Relaxed crystal structures

LiCu5P2 (Immm), relaxed in r2SCAN:
{"group": "Immm", "cell": {"a": 3.799, "b": 6.765, "c": 8.345}, "sites": [["Li", "2a", 0, 0, 0], ["Cu", "2d", 0.5, 0, 0.5], ["Cu", "8l", 0, 0.1795, 0.3421], ["P", "4j", 0.5, 0, 0.2294]]}

LiPd2Cu (Fm-3m), relaxed in r2SCAN:
{"group": "Fm-3m", "cell": {"a": 5.942}, "sites": [["Cu", "4a", 0, 0, 0], ["Li", "4b", 0.5, 0.5, 0.5], ["Pd", "8c", 0.25, 0.25, 0.25]]}

LiPdCu2 (P4/mmm), relaxed in r2SCAN:
{"group": "P4/mmm", "cell": {"a": 3.59, "c": 3.839}, "sites": [["Li", "1a", 0, 0, 0], ["Pd", "1c", 0.5, 0.5, 0], ["Cu", "2e", 0, 0.5, 0.5]]}

LiCu3Be2 (P4/mmm), relaxed in r2SCAN:
{"group": "P4/mmm", "cell": {"a": 2.647, "c": 9.08}, "sites": [["Li", "1a", 0, 0, 0], ["Cu", "2h", 0.5, 0.5, 0.2074], ["Be", "2g", 0, 0, 0.3506], ["Cu", "1d", 0.5, 0.5, 0.5]]}

LiPdCu6 (P4/mmm), relaxed in r2SCAN:
{"group": "P4/mmm", "cell": {"a": 3.587, "c": 7.396}, "sites": [["Li", "1a", 0, 0, 0], ["Pd", "1c", 0.5, 0.5, 0], ["Cu", "4i", 0, 0.5, 0.2611], ["Cu", "1b", 0, 0, 0.5], ["Cu", "1d", 0.5, 0.5, 0.5]]}

LiPdCu6 (I4/mmm), relaxed in r2SCAN:
{"group": "I4/mmm", "cell": {"a": 3.589, "c": 14.798}, "sites": [["Li", "2a", 0, 0, 0], ["Pd", "2b", 0, 0, 0.5], ["Cu", "8g", 0, 0.5, 0.1307], ["Cu", "4e", 0, 0, 0.2509]]}

LiPtCu6 (P4/mmm), relaxed in r2SCAN:
{"group": "P4/mmm", "cell": {"a": 3.615, "c": 7.287}, "sites": [["Li", "1a", 0, 0, 0], ["Pt", "1c", 0.5, 0.5, 0], ["Cu", "4i", 0, 0.5, 0.2598], ["Cu", "1b", 0, 0, 0.5], ["Cu", "1d", 0.5, 0.5, 0.5]]}

LiPdCu4 (Cmmm), relaxed in r2SCAN:
{"group": "Cmmm", "cell": {"a": 3.588, "b": 11.191, "c": 3.609}, "sites": [["Li", "2a", 0, 0, 0], ["Pd", "2c", 0.5, 0, 0.5], ["Cu", "4i", 0, 0.3288, 0], ["Cu", "4j", 0, 0.1727, 0.5]]}

LiCu2Zn (Fm-3m), relaxed in PBEsol:
{"group": "Fm-3m", "cell": {"a": 5.766}, "sites": [["Zn", "4a", 0, 0, 0], ["Li", "4b", 0.5, 0.5, 0.5], ["Cu", "8c", 0.25, 0.25, 0.25]]}

LiPd2Cu (P4/mmm), relaxed in PBEsol:
{"group": "P4/mmm", "cell": {"a": 4.185, "c": 2.93}, "sites": [["Li", "1a", 0, 0, 0], ["Cu", "1c", 0.5, 0.5, 0], ["Pd", "2e", 0, 0.5, 0.5]]}

LiPtCu2 (P4/mmm), relaxed in PBEsol:
{"group": "P4/mmm", "cell": {"a": 3.623, "c": 3.726}, "sites": [["Li", "1a", 0, 0, 0], ["Pt", "1c", 0.5, 0.5, 0], ["Cu", "2e", 0, 0.5, 0.5]]}

Li2PdCu (Fm-3m), relaxed in PBEsol:
{"group": "Fm-3m", "cell": {"a": 5.807}, "sites": [["Pd", "4a", 0, 0, 0], ["Cu", "4b", 0.5, 0.5, 0.5], ["Li", "8c", 0.25, 0.25, 0.25]]}

LiPdCu4 (P4/mmm), relaxed in r2SCAN:
{"group": "P4/mmm", "cell": {"a": 3.589, "c": 11.224}, "sites": [["Cu", "2f", 0, 0.5, 0], ["Li", "2g", 0, 0, 0.1711], ["Pd", "2h", 0.5, 0.5, 0.1703], ["Cu", "4i", 0, 0.5, 0.3425], ["Cu", "1b", 0, 0, 0.5], ["Cu", "1d", 0.5, 0.5, 0.5]]}

LiPdCu4 (Pmma), relaxed in r2SCAN:
{"group": "Pmma", "cell": {"a": 3.614, "b": 3.591, "c": 11.201}, "sites": [["Li", "2e", 0.25, 0, 0.0912], ["Pd", "2f", 0.25, 0.5, 0.9047], ["Cu", "2e", 0.25, 0, 0.7358], ["Cu", "2f", 0.25, 0.5, 0.2646], ["Cu", "2e", 0.25, 0, 0.4216], ["Cu", "2f", 0.25, 0.5, 0.5796]]}
